Relaxed structures: Fm-3m CoSi2(110) on I-42m NiSi3P4(102)

4 cells of CoSi2(110) on 1 of NiSi3P4(102), with [001] along [010]; the film is strained by −2.8% and −2.9% in the plane and +2.2% along its normal. The learned potential PET-MAD placed the film on the substrate, for up to three pairs of terminations. DFT then relaxed up to 6 Å on each side of the interface, with the rest of the substrate held and the rest of the film rigid, and the same atoms of each slab alone.

The strained slab of Fm-3m CoSi2(110) alone (28 Co and 56 Si atoms), relaxed in r2SCAN+rVV10:
84
Lattice="5.1548 0 0 0 14.6 0 0 0 25.6" pbc="T T F"
Co 2.577 1.849 7.002
Co 2.577 5.499 7.002
Co 2.577 9.149 7.002
Co 2.577 12.799 7.002
Si 1.212 0.024 7.058
Si 3.943 0.024 7.058
Si 1.212 3.674 7.058
Si 3.943 3.674 7.058
Si 1.212 7.324 7.058
Si 3.943 7.324 7.058
Si 1.212 10.974 7.058
Si 3.943 10.974 7.058
Si 1.331 1.849 8.915
Si 3.824 1.849 8.914
Si 1.331 5.499 8.915
Si 3.824 5.499 8.914
Si 1.331 9.149 8.915
Si 3.824 9.149 8.914
Si 1.331 12.799 8.915
Si 3.824 12.799 8.914
Co 0 0.024 9.012
Co 0 3.674 9.012
Co 0 7.324 9.012
Co 0 10.974 9.012
Si 1.256 0.024 10.888
Si 3.901 0.024 10.889
Co 2.578 1.849 10.863
Si 1.256 3.674 10.888
Si 3.901 3.674 10.889
Co 2.578 5.499 10.863
Si 1.256 7.324 10.888
Si 3.901 7.324 10.889
Co 2.578 9.149 10.863
Si 1.256 10.974 10.888
Si 3.901 10.974 10.889
Co 2.578 12.799 10.863
Co 0.002 0.024 12.799
Si 1.321 1.849 12.8
Si 3.837 1.848 12.799
Co 0.002 3.674 12.799
Si 1.321 5.499 12.8
Si 3.837 5.498 12.799
Co 0.002 7.324 12.799
Si 1.321 9.149 12.8
Si 3.837 9.148 12.799
Co 0.002 10.974 12.799
Si 1.321 12.799 12.8
Si 3.837 12.798 12.799
Si 1.266 0.021 14.682
Si 3.891 0.022 14.679
Co 2.578 1.845 14.737
Si 1.266 3.671 14.682
Si 3.891 3.672 14.679
Co 2.578 5.495 14.737
Si 1.266 7.321 14.682
Si 3.891 7.322 14.679
Co 2.578 9.145 14.737
Si 1.266 10.971 14.682
Si 3.891 10.972 14.679
Co 2.578 12.795 14.737
Co 5.151 0.023 16.552
Co 5.151 3.673 16.552
Co 5.151 7.323 16.552
Co 5.151 10.973 16.552
Si 1.324 1.849 16.654
Si 3.826 1.849 16.658
Si 1.324 5.499 16.654
Si 3.826 5.499 16.658
Si 1.324 9.149 16.654
Si 3.826 9.149 16.658
Si 1.324 12.799 16.654
Si 3.826 12.799 16.658
Si 1.228 0.024 18.497
Si 3.915 0.026 18.492
Co 2.571 1.849 18.545
Si 1.228 3.674 18.497
Si 3.915 3.676 18.492
Co 2.571 5.5 18.545
Si 1.228 7.324 18.497
Si 3.915 7.326 18.492
Co 2.571 9.149 18.545
Si 1.228 10.974 18.497
Si 3.915 10.976 18.492
Co 2.571 12.8 18.545
